Relaxed structures from a DFT study of these cases:
- the reaction Ru(CO)3* + CO(g) → Ru(CO)4* at the added Ru atom (originally bonded to 3 Ru) on Ru(0001) with an adatom
- the reaction Ru(CO)4* → Ru(CO)4(g) at the added Ru atom (originally bonded to 3 Ru) on Ru(0001) with an adatom
- the reaction Ru* + 4 CO(g) → Ru(CO)4(g) at the added Ru atom (originally bonded to 3 Ru) on Ru(0001) with an adatom
- the etch reaction Ru(s) + 4 CO(g) → Ru(CO)4(g) of bulk Ru (P63/mmc)
- the added Ru atom (originally bonded to 3 Ru) carrying 3 CO on Ru(0001) with an adatom
- the added Ru atom (originally bonded to 3 Ru) carrying 4 CO on Ru(0001) with an adatom

They can include metastable forms and reference structures, such as a clean host or a free molecule. Learned potentials proposed many of the starting structures, and made any amorphous part.

A molecule (4 C, 4 O and 1 Ru atoms), relaxed in r2SCAN+rVV10:
9
pbc="F F F"
Ru 0 -0.005 0.004
C -1.473 -0.357 -1.175
O -2.291 -0.384 -1.973
C 1.461 1.141 0.493
O 2.266 1.943 0.618
C -1.116 0.56 1.46
O -1.732 0.708 2.412
C 1.129 -1.348 -0.775
O 1.758 -2.258 -1.063
